Relaxed point defects in CdZn4Se4S (Imm2)

Each is one defect in a periodic cell, named by the atoms that it adds and removes. Nearby atoms may have rearranged, and its site needn't be the most stable one. Unless it was free, the lattice is the bulk crystal's, which may come from another functional.

One S vacancy (Cd5S4Se20Zn20, charge +2), relaxed in r2SCAN:
49
Lattice="-8.0588 0 5.7223 2.0147 10.0553 2.8611 -4.0294 0 -11.4445" pbc="T T T"
Se -4.039 2.133 -9.872
Zn -6.043 1.978 -8.464
Se -6.054 3.979 -7.052
Se -2.033 7.872 -7.006
Cd -8.03 -0.001 -5.757
Cd -3.991 0.024 -5.789
Zn -4.055 4.105 -5.658
Zn -8.044 4.066 -5.625
Zn -4.034 8.063 -5.598
S -4.016 10.049 -4.425
Se -8.049 2.101 -4.18
Se -4.058 2.111 -4.189
Se -8.04 6.038 -4.172
Se -4.031 6.06 -4.189
Zn -2.006 2.56 -3.111
Zn -10.045 2.043 -2.772
Zn -6.061 2.033 -2.758
Zn -10.021 5.931 -2.774
Zn -6.025 5.988 -2.766
Zn -2.035 6.02 -2.786
Cd -9.613 10.027 -2.566
S -6.044 0.005 -1.591
Se -10.07 3.987 -1.298
Se -6.049 4.005 -1.326
Se -2.005 4.053 -1.28
Se -6.057 7.949 -1.318
Se -2.047 7.987 -1.311
Zn 0.005 7.505 -0.242
Cd -8.135 0.006 -0.102
Zn -8.043 4.099 0.084
Zn -4.067 4.105 0.068
Zn 0.044 4.056 0.085
Zn -8.052 8.005 0.1
Zn -4.074 8.039 0.097
S -8.082 10.052 1.223
Se -8.018 2.089 1.529
Se -4.034 6.064 1.524
Se -4.016 2.166 1.571
Se -8.054 6.048 1.569
Se 0.007 6.012 1.585
Zn -2.059 5.931 2.929
Zn -6.022 5.981 2.938
Zn -6.037 2.056 2.988
Cd -2.463 10.048 3.166
Se -6.03 4.02 4.408
Se -2.004 7.873 4.43
Se -6.007 7.978 4.393
Zn -4.021 7.998 5.848
S -4.027 10.054 6.973

One S vacancy (Cd5S4Se20Zn20, charge -2), relaxed in r2SCAN:
49
Lattice="-8.0588 0 5.7223 2.0147 10.0553 2.8611 -4.0294 0 -11.4445" pbc="T T T"
Se -3.988 2.005 -9.895
Zn -6.052 1.967 -8.573
Se -2.078 8.165 -7.206
Se -6.01 3.906 -6.993
Cd -8.106 0.002 -5.764
Cd -4.04 0.06 -5.7
Zn -4.036 8.081 -5.726
Zn -8.058 4.061 -5.623
Zn -3.984 3.991 -5.536
S -4.033 10.049 -4.414
Se -8.085 6.053 -4.174
Se -4.042 6.073 -4.227
Se -8.011 2.098 -4.134
Se -3.837 2.063 -3.985
Zn -10.071 2.006 -2.758
Zn -6.054 5.989 -2.784
Zn -2.035 6.024 -2.799
Zn -5.968 1.954 -2.737
Zn -10.097 6.058 -2.702
Zn -1.698 1.939 -2.404
S -10.065 0.015 -1.526
Se -10.059 4.017 -1.294
Se -6.005 4.01 -1.324
Se -1.996 4.138 -1.267
Se -6.093 7.949 -1.304
Se -2.083 7.955 -1.33
Cd -0.529 0.4 -0.686
Zn -8.189 8.138 0.006
Zn 0.048 3.978 0.118
Zn -8.023 4.118 0.09
Zn -4.073 8.074 0.105
Zn -4.007 4.047 0.172
Zn -0.315 8.123 0.463
Se -3.938 1.903 1.344
S -3.999 10.035 1.361
Se -7.99 2.159 1.528
Se -8.073 6.134 1.515
Se -0.003 5.917 1.592
Se -4.066 6.065 1.618
Cd -1.471 9.643 2.207
Zn -5.903 1.913 2.814
Cd -6.016 10.021 2.905
Zn -2.001 5.939 3.039
Zn -6.102 6.062 3.056
S -6.085 0.012 4.162
Se -6.01 3.947 4.348
Se -2.073 7.96 4.406
Se -6.238 7.993 4.602
Zn -4.074 8.085 5.809

One Se vacancy (Cd5S5Se19Zn20, charge +2), relaxed in r2SCAN:
49
Lattice="-8.0588 0 5.7223 2.0147 10.0553 2.8611 -4.0294 0 -11.4445" pbc="T T T"
Se -4.035 2.119 -9.86
Zn -6.094 1.969 -8.518
Se -6.042 3.93 -7.012
Se -2.029 7.959 -7.023
Cd -4.075 0.008 -5.78
Zn -8.058 4.01 -5.573
Zn -4.027 4.108 -5.594
Zn -4.038 8.021 -5.602
S -4.046 10.039 -4.463
Se -8.051 2.071 -4.156
Se -4.047 2.109 -4.195
Se -8.007 6.067 -4.223
Se -4.003 6.064 -4.165
Cd -6.021 10.034 -2.883
Zn -10.041 1.969 -2.784
Zn -6.035 2.015 -2.773
Zn -2.055 2.047 -2.801
Zn -5.997 5.971 -2.759
Zn -1.967 5.994 -2.804
Zn -9.548 5.947 -2.425
S -6.054 0.014 -1.582
S -10.082 0.008 -1.545
S -2.009 0.063 -1.542
Se -10.079 3.939 -1.297
Se -6.042 3.992 -1.318
Se -2.051 4.03 -1.336
Se -6.048 7.934 -1.311
Se -2.038 7.931 -1.302
Zn 0.006 8.53 -0.272
Zn 0.004 3.616 -0.243
Cd -4.07 0.005 -0.06
Cd -8.045 0.019 -0.039
Zn -8.039 4.035 0.114
Zn -4.054 4.059 0.109
Zn -8.047 8.103 0.096
Zn -4.061 8.097 0.092
Se -4.028 2.095 1.523
Se -8.071 6.067 1.495
Se -4.058 6.069 1.519
Se -8.057 2.098 1.585
Zn -6.013 1.986 2.924
Zn -6.107 5.983 2.899
Zn -2.52 5.938 3.311
S -6.028 0.028 4.174
Se -5.997 4.01 4.372
Se -6.012 7.919 4.414
Se -2.004 7.964 4.407
Zn -4.011 8.128 5.834
Cd -6.012 10.05 8.558

One Se vacancy (Cd5S5Se19Zn20, charge -2), relaxed in r2SCAN:
49
Lattice="-8.0588 0 5.7223 2.0147 10.0553 2.8611 -4.0294 0 -11.4445" pbc="T T T"
Cd -4.464 0.699 -10.797
Zn -5.942 1.668 -8.885
Se -5.933 3.823 -7.241
Se -2.034 8.066 -7.092
Cd -8.181 0.009 -5.781
Zn -7.924 4.032 -5.781
Zn -4.009 4.053 -5.707
Zn -3.999 7.996 -5.63
S -4.106 9.971 -4.398
Se -8.043 6.045 -4.253
Se -7.945 2.132 -4.233
Se -3.979 2.086 -4.204
Se -3.988 5.988 -4.163
Zn -10.263 2.409 -3.277
Cd -2.002 10.041 -2.975
Zn -5.989 1.978 -2.805
Zn -6.056 5.967 -2.8
Zn -10.048 6.057 -2.754
Zn -2.025 1.987 -2.698
Zn -1.969 5.848 -2.668
S -10.163 0.198 -1.779
Se -10.015 4.044 -1.338
Se -6.009 3.981 -1.328
Se -6.073 7.93 -1.318
Se -1.999 7.932 -1.331
Se -1.838 3.901 -1.16
Cd -8.202 0.088 -0.151
Zn -3.952 4.017 0.076
Zn -8.035 4.113 0.107
Zn -4.035 8.035 0.054
Zn -8.132 8.145 0.068
Zn 0.021 8.054 0.112
Zn 0.572 3.628 0.727
S -4.062 10.031 1.276
S 0.035 10.031 1.336
Se -8.097 2.125 1.544
Se -3.999 6.043 1.525
Se 0.036 6.02 1.533
Se -4.166 2.057 1.552
Se -8.055 6.118 1.555
Cd -2.014 10.016 2.811
Zn -6.115 1.946 3.022
Zn -1.965 5.944 2.959
Zn -6.018 6.001 2.96
S -6.301 0.049 4.348
Se -6.004 4.006 4.391
Se -6.05 8.025 4.359
Se -2.056 7.917 4.456
Zn -4.093 8.178 5.892

One Se vacancy (Cd5S5Se19Zn20, charge -1, atomic moments summing to 0.5 μB), relaxed in r2SCAN:
49
Lattice="-8.0588 0 5.7223 2.0147 10.0553 2.8611 -4.0294 0 -11.4445" pbc="T T T"
Cd -4.269 0.742 -10.841
Zn -5.999 1.808 -8.74
Se -5.947 3.851 -7.186
Se -2.028 8.114 -7.117
Cd -8.135 0.005 -5.813
Zn -7.97 4.052 -5.751
Zn -3.987 4.051 -5.665
Zn -3.986 8.003 -5.649
S -4.044 10.006 -4.437
Se -8.001 2.128 -4.239
Se -3.99 2.081 -4.178
Se -3.961 6.01 -4.163
Se -8.038 6.054 -4.244
Zn -10.285 2.252 -3.214
Cd -1.984 10.034 -2.932
Zn -6.023 1.981 -2.794
Zn -6.034 5.975 -2.806
Zn -10.059 6.074 -2.784
Zn -2.019 1.968 -2.69
Zn -1.939 5.87 -2.674
S -10.16 0.191 -1.768
Se -10.057 4.031 -1.399
Se -6.013 3.988 -1.339
Se -6.061 7.943 -1.332
Se -1.975 7.928 -1.297
Se -1.846 3.903 -1.16
Cd -8.176 0.078 -0.138
Zn -3.971 4.047 0.074
Zn -8.054 4.086 0.063
Zn -4.037 8.031 0.059
Zn 0.049 8.047 0.145
Zn -8.119 8.139 0.052
Zn 0.331 3.602 0.566
S -4.054 10.03 1.275
S 0.096 10.039 1.399
Se -8.093 2.123 1.542
Se -4.113 2.062 1.533
Se -4.028 6.042 1.543
Se 0.017 5.952 1.533
Se -8.063 6.098 1.514
Cd -2.005 10 2.799
Zn -6.095 1.951 3.001
Zn -1.994 5.946 2.96
Zn -6.063 5.987 2.967
S -6.264 0.053 4.324
Se -6.042 3.981 4.417
Se -6.055 8.01 4.365
Se -2.046 7.915 4.454
Zn -4.09 8.162 5.878

One Zn vacancy (Cd5S5Se20Zn19, charge -2), relaxed in r2SCAN:
49
Lattice="-8.0588 0 5.7223 2.0147 10.0553 2.8611 -4.0294 0 -11.4445" pbc="T T T"
Se -4.027 2.236 -9.931
Zn -5.963 1.99 -8.549
Se -6.05 3.992 -7.05
Se -2.006 7.96 -7.032
Cd -8.096 0.023 -5.747
Zn -8.132 4.07 -5.722
Zn -4.046 4.09 -5.644
Zn -4.031 8.065 -5.645
S -4.049 10.054 -4.42
Se -8.079 2.12 -4.159
Se -4.04 2.102 -4.185
Se -8.071 6.049 -4.19
Se -4.024 6.071 -4.175
Cd -2.024 10.031 -2.884
Zn -10.176 1.978 -2.8
Zn -6.058 1.994 -2.784
Zn -10.161 6.001 -2.818
Zn -6.064 5.966 -2.782
Zn -2.038 2.078 -2.724
Zn -2.016 5.875 -2.707
S -2.002 0.016 -1.577
Se -10.077 4.001 -1.322
Se -6.044 3.985 -1.315
Se -1.927 3.974 -1.263
Se -6.044 7.943 -1.312
Se -1.998 7.928 -1.299
Cd -4.002 0.01 -0.027
Cd -0.016 0.118 0.046
Zn -3.943 4.064 0.03
Zn -8.071 4.067 0.103
Zn -8.064 8.035 0.107
Zn -4.014 8.031 0.093
Zn 0.016 8.005 0.182
S -8.049 10.041 1.311
S -4.028 10.046 1.296
Se -4.018 2.105 1.547
Se -4.015 6.045 1.537
Se 0.002 5.992 1.48
Se -8.055 2.103 1.566
Se -8.055 6.049 1.555
Zn -1.924 5.984 2.903
Cd -6.036 10.047 2.87
Zn -6.007 2.084 2.993
Zn -6.013 5.872 2.991
S -6.072 0.009 4.154
Se -6.047 7.92 4.407
Se -2.028 7.945 4.416
Se -6.132 3.98 4.452
Zn -4.048 8.062 5.819

One Zn vacancy (Cd5S5Se20Zn19, charge -1, atomic moments summing to 0.7 μB), relaxed in r2SCAN:
49
Lattice="-8.0588 0 5.7223 2.0147 10.0553 2.8611 -4.0294 0 -11.4445" pbc="T T T"
Se -4.038 2.234 -9.917
Zn -5.992 1.987 -8.534
Se -6.054 3.981 -7.035
Se -2.012 7.989 -7.039
Cd -8.082 0.021 -5.742
Zn -8.128 4.089 -5.691
Zn -4.042 4.085 -5.631
Zn -4.03 8.057 -5.637
S -4.04 10.05 -4.423
Se -8.076 2.124 -4.167
Se -4.039 2.096 -4.178
Se -8.064 6.066 -4.181
Se -4.017 6.064 -4.169
Cd -2.019 10.031 -2.88
Zn -10.146 2.01 -2.797
Zn -6.058 1.997 -2.783
Zn -10.12 5.998 -2.781
Zn -6.054 5.966 -2.772
Zn -2.045 2.064 -2.725
Zn -2.003 5.868 -2.719
S -10.079 0.001 -1.571
Se -10.075 4.006 -1.307
Se -6.037 3.985 -1.316
Se -1.913 3.963 -1.254
Se -6.044 7.946 -1.313
Se -2.013 7.914 -1.308
Cd -8.063 0.005 -0.013
Cd -4.02 0.02 -0.024
Cd -0.012 0.116 0.002
Zn -3.946 4.056 0.022
Zn -8.056 4.07 0.101
Zn -8.059 8.043 0.097
Zn -4.021 8.038 0.092
Zn 0.005 7.991 0.118
S -4.032 10.048 1.294
S -0.001 10.034 1.284
Se -4.018 6.04 1.527
Se 0.011 5.994 1.529
Se -8.07 2.106 1.566
Se -4.034 2.115 1.561
Se -8.049 6.053 1.551
Zn -1.973 5.947 2.917
Zn -6.039 2.078 2.982
Zn -6.009 5.878 2.982
S -6.056 0.018 4.147
Se -6.041 7.926 4.399
Se -2.013 7.935 4.398
Se -6.124 3.993 4.46
Zn -4.039 8.062 5.809

One interstitial S atom (Cd5S6Se20Zn20, charge -2), loosely relaxed in r2SCAN:
51
Lattice="-8.0588 0 5.7223 2.0147 10.0553 2.8611 -4.0294 0 -11.4445" pbc="T T T"
Se -4.24 2.298 -9.887
Zn -6.123 2.047 -8.461
Se -6.034 4.028 -7.004
Se -2.226 7.731 -6.994
Cd -8.076 0.001 -5.78
Cd -4.12 0.003 -5.658
Zn -3.972 4.056 -5.665
Zn -8.009 4.224 -5.568
Zn -4.132 8.007 -5.608
S -4.055 10.052 -4.438
Se -7.847 2.307 -4.161
Se -4.036 6.003 -4.188
Se -4.002 2.13 -4.131
Se -8.061 6.166 -4.106
Zn -10.059 1.773 -2.931
Zn -1.989 2.02 -2.778
Zn -10.137 5.869 -2.75
Zn -1.982 6.012 -2.837
Zn -5.985 2.016 -2.719
Zn -5.998 5.867 -2.735
S -2.008 0.027 -1.575
S -8.056 10.029 -1.491
Se -10.083 3.836 -1.41
Se -2.03 4.045 -1.383
Se -5.81 7.745 -1.285
Se -1.977 7.914 -1.279
Se -6.03 3.949 -1.233
Cd -4.02 0.013 -0.011
Zn -8.134 4.132 0.042
Zn -8.044 8.24 -0.048
Cd -7.992 0.02 0.086
Zn -3.986 4.127 0.096
Zn -0.058 4.141 0.063
Zn 0.04 8.102 0.066
Zn -3.946 7.977 0.153
S -4.013 10.028 1.311
Se -4.042 2.149 1.517
Se -8.069 2.208 1.545
Se -8.061 6.128 1.453
Se -0.001 6.111 1.491
Se -3.989 6.021 1.625
S -8.064 10.03 1.628
Zn -6.051 2.074 2.888
Zn -6.1 5.926 2.915
Zn -1.945 5.947 2.958
S -6.075 0.035 3.853
Se -6.033 4.004 4.438
Se -6.05 7.877 4.381
Se -2.049 7.926 4.372
Zn -4.054 8.056 5.742
Cd -6.043 10.045 8.55

One interstitial S atom (Cd5S6Se20Zn20, charge -1, atomic moments summing to 0.7 μB), loosely relaxed in r2SCAN:
51
Lattice="-8.0588 0 5.7223 2.0147 10.0553 2.8611 -4.0294 0 -11.4445" pbc="T T T"
Se -4.257 2.295 -9.887
Zn -6.156 2.061 -8.469
S -6.047 0.018 -7.307
Se -6.055 4.013 -6.985
Se -2.1 7.858 -7.015
Zn -3.985 4.062 -5.658
Cd -4.132 0.015 -5.628
Zn -8.067 4.134 -5.589
Zn -4.069 8.056 -5.628
Se -7.98 2.169 -4.152
Se -4.014 6.04 -4.22
Se -4.038 2.151 -4.116
Se -8.033 6.105 -4.14
Cd -6.058 9.969 -2.968
Zn -10.173 1.787 -2.825
Zn -2 2.035 -2.782
Zn -10.082 5.93 -2.774
Zn -5.98 5.895 -2.761
Zn -1.993 6.012 -2.825
Zn -6.033 1.98 -2.721
S -2.022 0.026 -1.6
S -8.081 10.009 -1.458
Se -10.093 3.906 -1.402
Se -2.022 4.046 -1.373
Se -6.051 3.956 -1.282
Se -5.795 7.762 -1.284
Se -1.969 7.915 -1.282
Cd -4.011 0.013 -0.014
Zn -8.128 4.14 0.035
Cd -7.974 0.012 0.109
Zn -4.003 4.126 0.067
Zn -0.042 4.154 0.067
Zn 0.044 8.083 0.065
Zn -7.95 8.217 0.064
Zn -3.924 7.988 0.159
S -4.017 10.021 1.323
Se -8.082 2.211 1.533
Se -4.056 2.154 1.5
Se -8.057 6.115 1.477
Se 0.016 6.112 1.524
Se -4.005 6.016 1.607
S -8.063 10.05 1.651
Zn -6.062 2.051 2.865
Zn -6.091 5.925 2.926
Zn -1.967 5.931 2.953
S -6.058 0.016 3.878
Se -6.051 3.978 4.417
Se -6.027 7.869 4.4
Se -1.998 7.92 4.369
Cd -8.071 0.084 5.615
Zn -4.012 8.026 5.74

One interstitial Se atom (Cd5S5Se21Zn20, charge -2), loosely relaxed in r2SCAN:
51
Lattice="-8.0588 0 5.7223 2.0147 10.0553 2.8611 -4.0294 0 -11.4445" pbc="T T T"
Se -4.127 2.214 -9.977
Zn -6.068 2.017 -8.49
S -6.061 0.048 -7.271
Se -5.947 4.036 -7.082
Se -2.073 8.095 -7.078
Cd -3.866 0.15 -5.945
Zn -7.931 4.139 -5.693
Zn -3.966 4.138 -5.609
Zn -4.038 8.107 -5.609
Se -7.899 2.198 -4.296
Se -3.988 2.114 -4.217
Se -7.995 6.048 -4.144
Se -3.996 6.117 -4.148
Se -0.502 8.08 -3.48
Zn -10.034 2.547 -3.122
Zn -5.997 1.905 -2.801
Zn -1.99 2.023 -2.784
Zn -10.035 6.123 -2.765
Zn -1.888 6.111 -2.771
Cd -6.017 10.016 -2.81
Zn -6.003 5.958 -2.71
S -9.953 0.685 -1.969
S -2.095 0.009 -1.586
S -6.192 0.013 -1.455
Se -5.979 3.895 -1.371
Se -2.088 4.009 -1.336
Se -10.015 4.177 -1.327
Se -6.131 7.916 -1.228
Se -2.299 7.858 -0.959
Cd -0.061 0.105 -0.104
Zn -7.98 3.611 -0.001
Zn -0.089 4.153 0.031
Zn -8.143 8.585 -0.015
Zn -4.036 4.06 0.136
Zn -0.126 8.037 0.056
Zn -4.225 8.002 0.35
Se -8.082 1.692 1.526
Se -4.067 2.083 1.582
Se 0.027 6.076 1.562
Se -7.966 5.23 1.651
Se -4.122 5.953 1.697
Cd -6.39 9.713 2.728
Cd -2.091 10.052 2.82
Zn -2.004 6.008 2.915
Zn -6.098 1.911 2.953
Zn -6.139 5.737 3.073
Se -2.019 7.951 4.417
Se -6.013 3.804 4.545
Se -6.032 7.735 4.55
Zn -4.027 8.018 5.841
S -4.003 9.992 7.074

One interstitial Se atom (Cd5S5Se21Zn20, charge -1, atomic moments summing to 0.7 μB), loosely relaxed in r2SCAN:
51
Lattice="-8.0588 0 5.7223 2.0147 10.0553 2.8611 -4.0294 0 -11.4445" pbc="T T T"
Se -4.095 2.22 -9.946
Zn -6.042 2.003 -8.482
S -6.013 0.012 -7.283
Se -2.098 8.107 -7.151
Se -5.991 4.019 -7.065
Cd -8.018 0.027 -5.744
Zn -7.947 4.097 -5.618
Zn -4.011 4.092 -5.604
Zn -4.028 8.088 -5.64
Se -4.015 2.057 -4.247
Se -7.954 2.16 -4.201
Se -8.014 6.068 -4.16
Se -4.009 6.093 -4.173
Zn -10.059 2.451 -2.983
Cd -1.883 9.923 -2.973
Zn -5.98 1.943 -2.784
Zn -2.035 2.045 -2.812
Zn -10.059 6.121 -2.812
Zn -6.019 5.992 -2.747
Zn -2.022 6.066 -2.705
S -10.071 0.544 -1.83
S -2.104 0.048 -1.585
S -6.149 0.026 -1.469
Se -5.988 3.956 -1.364
Se -2.123 3.995 -1.289
Se -10.055 4.201 -1.317
Se -6.075 7.971 -1.307
Se -2.209 7.956 -1.068
Zn -8.132 8.583 -0.188
Cd -0.066 0.153 -0.123
Cd -4.089 0.014 -0.008
Zn -8.01 3.77 -0.048
Zn -0.079 4.149 0.036
Zn -0.076 8.079 0.106
Zn -4.064 4.054 0.172
Zn -4.175 8.073 0.262
Se -8.105 1.798 1.483
Se -0.015 6.086 1.545
Se -4.069 2.094 1.616
Se -4.096 6.029 1.63
Se -7.961 5.061 1.938
Se -8.395 7.738 1.977
Cd -6.318 9.757 2.717
Zn -6.129 1.96 2.943
Zn -2.026 5.999 2.94
Zn -5.992 5.807 3.137
Se -2.021 7.953 4.418
Se -6.028 7.826 4.545
Se -5.989 3.833 4.568
Zn -4.012 8.06 5.851
S -4.015 10.043 7.055

One interstitial Zn atom (Cd5S5Se20Zn21, charge +2), relaxed in r2SCAN:
51
Lattice="-8.0588 0 5.7223 2.0147 10.0553 2.8611 -4.0294 0 -11.4445" pbc="T T T"
Se -4.049 2.095 -9.906
Zn -6.046 1.992 -8.505
Se -2.035 7.927 -7.05
Se -6.031 3.957 -7.025
Zn -8.06 4.19 -5.729
Zn -4.039 8.028 -5.659
Zn -4.03 4.097 -5.617
S -3.964 10.033 -4.465
Se -8.048 2.073 -4.152
Se -3.986 2.123 -4.162
Se -8.074 6.031 -4.15
Se -4.017 6.07 -4.174
Cd -6.035 10.049 -3.069
Zn -6.035 5.847 -2.868
Zn -10.179 2.079 -2.754
Zn -10.099 5.945 -2.751
Zn -2.016 5.93 -2.76
Cd -2.093 10.05 -2.796
Zn -2.003 1.994 -2.716
Zn -5.937 2.093 -2.743
Se -10.071 3.991 -1.288
Se -6.03 4.019 -1.277
Se -2.006 3.981 -1.297
Se -1.981 7.91 -1.314
Se -6.035 7.955 -1.304
Zn -6.038 10.035 0.019
Zn -8.061 4.067 0.102
Zn -3.992 4.064 0.113
Zn -0.002 4.083 0.11
Zn -8.164 7.937 0.096
Zn -3.928 7.929 0.107
Zn -0.004 8.023 0.132
S -8.007 10.033 1.299
S -4.074 10.044 1.3
S -0.033 10.032 1.297
Se -8.067 2.142 1.598
Se -4.044 2.103 1.572
Se -8.059 6.024 1.564
Se -4.027 6.021 1.577
Se -0.006 6.04 1.563
Cd 1.991 10.043 2.83
Cd -1.933 10.035 2.932
Zn -6.051 1.983 2.96
Zn -6.047 5.934 2.962
Zn -2.006 5.936 2.964
Cd -6.043 10.024 3.086
Se -6.054 3.96 4.418
Se -2.034 7.9 4.426
Se -6.047 7.855 4.469
Zn -4.025 8.02 5.828
S -4.071 10.028 6.996

S in place of one Cd atom (Cd4S6Se20Zn20, charge +1, atomic moments summing to 0.7 μB), loosely relaxed in r2SCAN:
50
Lattice="-8.0588 0 5.7223 2.0147 10.0553 2.8611 -4.0294 0 -11.4445" pbc="T T T"
Se -4.036 1.991 -9.823
Zn -6.179 1.955 -8.435
Se -6.04 3.977 -7.061
Se -2.025 8.073 -6.965
Cd -8.152 0.011 -5.757
Zn -8.058 4.085 -5.633
Zn -4.038 4.077 -5.63
Zn -4.166 8.093 -5.572
S -11.866 0.009 -5.301
S -4.055 10.052 -4.371
Se -8.061 2.122 -4.177
Se -4.028 2.117 -4.171
Se -8.045 6.091 -4.211
Se -4.028 6.067 -4.202
Zn -10.08 6.004 -2.886
Cd -2.013 10.052 -2.857
Zn -6.041 1.994 -2.777
Zn -2 1.955 -2.79
Zn -6.048 5.975 -2.769
Zn -2.014 5.951 -2.769
Zn -9.99 2.033 -2.705
S -10.063 0.034 -1.533
Se -6.038 3.995 -1.336
Se -2.021 3.954 -1.334
Se -10.086 4.092 -1.344
Se -2.021 7.917 -1.32
Se -6.049 7.953 -1.327
Cd -3.98 -0.001 -0.095
Zn 0.015 4.058 -0.014
Zn -8.048 4.107 0.065
Zn -4.033 4.091 0.088
Zn -0.008 8.042 0.069
Zn -4.029 8.073 0.067
Zn -7.966 8.096 0.155
S 0.024 10.023 1.243
S -4.027 10.054 1.278
Se -8.072 2.14 1.512
Se -4.042 2.094 1.513
Se -0.03 5.992 1.51
Se -8.072 6.072 1.527
Se -4.035 6.069 1.517
Zn -6.071 1.995 2.891
Zn -6.042 5.97 2.927
Zn -2.042 5.956 2.935
Cd -6.007 10.051 2.854
S -6.056 0.002 4.071
Se -6.022 3.97 4.368
Se -6.063 7.918 4.388
Se -2.025 7.943 4.367
Zn -4.052 8.07 5.751

S in place of one Zn atom (Cd5S6Se20Zn19, charge +2), loosely relaxed in r2SCAN:
50
Lattice="-8.0588 0 5.7223 2.0147 10.0553 2.8611 -4.0294 0 -11.4445" pbc="T T T"
Se -4.031 2.109 -9.894
Zn -6.147 2.013 -8.436
S -6.014 0.002 -7.322
Se -6.022 3.978 -7.019
Se -2.02 7.958 -7.042
Cd -4.029 0.012 -5.733
Zn -7.999 4.084 -5.57
Zn -4.007 4.092 -5.599
Zn -4.026 8.047 -5.632
Se -8.042 2.096 -4.194
Se -4.036 2.119 -4.157
Se -8.033 6.076 -4.19
Se -4.019 6.067 -4.172
Cd -6.008 10.033 -2.898
Zn -2.017 1.903 -2.817
Zn -6.048 1.985 -2.769
Zn -6.025 5.983 -2.759
Zn -1.994 6.023 -2.81
Zn -9.967 2.033 -2.732
Zn -9.965 5.964 -2.722
S -10.11 0.023 -1.601
Se -2.099 3.966 -1.367
Se -10.067 3.997 -1.308
Se -6.045 3.987 -1.337
Se -6.037 7.944 -1.314
Se -2.024 7.934 -1.311
Cd -8.087 0.01 -0.063
Zn 0 8.09 -0.003
Zn -8.038 4.087 0.091
Zn -4.102 4.096 0.134
Zn -8.047 8.081 0.065
Zn -4.039 8.078 0.08
S 0.03 4.061 0.152
S -0.032 10.013 1.307
S -4.044 10.054 1.292
Se -8.075 2.11 1.541
Se -8.059 6.078 1.515
Se -4.031 6.072 1.55
Se -4.049 2.12 1.554
Se 0.016 6.075 1.6
Cd -2.059 10.048 2.844
Zn -6.081 1.907 2.892
Zn -6.071 6.052 2.913
Zn -2.091 5.944 3.014
Se -5.963 3.975 4.344
Se -1.997 7.93 4.405
Se -6.032 7.96 4.401
Zn -4.019 8.053 5.788
S -3.997 10.036 7.009
Cd -6.032 9.975 8.464

Cd in place of one S atom (Cd6S4Se20Zn20, charge +2), relaxed in r2SCAN:
50
Lattice="-8.0588 0 5.7223 2.0147 10.0553 2.8611 -4.0294 0 -11.4445" pbc="T T T"
Se -4.074 2.124 -9.882
Zn -6.082 1.981 -8.473
Se -6.067 3.974 -7.05
Se -2.058 7.88 -7.022
Cd -8.071 0.002 -5.761
Cd -4.03 0.016 -5.806
Zn -4.058 4.114 -5.674
Zn -8.061 4.067 -5.627
Zn -4.062 8.058 -5.623
S -4.055 10.043 -4.44
Se -8.088 2.102 -4.185
Se -4.09 2.114 -4.198
Se -8.075 6.043 -4.186
Se -4.063 6.06 -4.199
Zn -2.045 2.525 -3.07
Zn -10.087 2.018 -2.785
Zn -6.105 2.024 -2.766
Zn -10.054 5.936 -2.776
Zn -6.064 5.99 -2.779
Zn -2.055 6.014 -2.822
Cd -9.81 10.027 -2.675
Cd -2.015 0.014 -1.789
S -6.055 0.005 -1.588
Se -10.089 3.977 -1.319
Se -6.069 4.005 -1.343
Se -2.044 4.074 -1.28
Se -6.068 7.949 -1.328
Se -2.069 7.974 -1.327
Zn -0.027 7.536 -0.195
Cd -8.132 0.011 -0.101
Zn 0.021 4.042 0.074
Zn -8.064 4.12 0.054
Zn -4.109 4.108 0.083
Zn -8.073 8.029 0.064
Zn -4.09 8.047 0.093
S -8.097 10.046 1.231
Se -8.048 2.111 1.525
Se -4.044 2.149 1.548
Se -8.085 6.063 1.537
Se -4.069 6.073 1.533
Se -0.027 5.989 1.586
Zn -2.093 5.932 2.946
Zn -6.074 5.974 2.929
Zn -6.047 2.038 2.971
Cd -2.277 10.048 3.028
Se -6.049 4.016 4.397
Se -2.029 7.895 4.408
Se -6.036 7.974 4.395
Zn -4.031 8.012 5.835
S -4.06 10.053 6.972

Cd in place of one S atom (Cd6S4Se20Zn20, charge +4), relaxed in r2SCAN:
50
Lattice="-8.0588 0 5.7223 2.0147 10.0553 2.8611 -4.0294 0 -11.4445" pbc="T T T"
Se -4.04 2.115 -9.861
Zn -6.028 1.981 -8.464
Se -6.04 3.962 -7.028
Se -2.018 7.869 -7.008
Cd -3.993 0.029 -5.988
Zn -4.011 4.348 -5.819
Zn -8.026 4.094 -5.605
Zn -4.001 8.073 -5.622
S -4.059 10.046 -4.447
Se -8.076 2.102 -4.204
Se -4.031 2.153 -4.208
Se -4.019 6.088 -4.156
Se -8.028 6.034 -4.148
Zn -1.924 2.656 -3.115
Zn -1.968 5.87 -2.918
Cd -6.04 10.053 -2.905
Zn -10.056 2.045 -2.787
Zn -9.99 5.928 -2.757
Zn -6.04 5.975 -2.759
Cd -3.813 0.039 -2.737
Zn -6.197 2.113 -2.743
Cd -9.625 10.019 -2.577
Se -10.024 3.972 -1.293
Se -6.024 4.016 -1.314
Se -1.985 4.084 -1.252
Se -6.06 7.948 -1.343
Se -2.012 7.954 -1.318
Zn 0.09 7.403 -0.223
Cd -8.255 -0.001 0.059
Zn 0.073 4.043 0.127
Zn -8.01 4.123 0.081
Zn -4.059 4.108 0.077
Zn -4.178 7.938 0.119
Zn -8.048 8 0.064
S -7.999 10.045 1.198
S -4.028 10.049 1.324
Se -7.963 2.123 1.54
Se -4.005 2.201 1.597
Se -4.011 6.036 1.559
Se 0.025 5.986 1.63
Se -8 6.068 1.553
Zn -6.002 2.07 3.041
Zn -6.006 5.935 2.954
Zn -2.036 5.918 2.953
Cd -2.533 10.04 3.39
S -6.047 0 4.108
Se -6.014 4.021 4.449
Se -5.962 7.937 4.404
Se -1.997 7.831 4.472
Zn -3.997 7.99 5.9
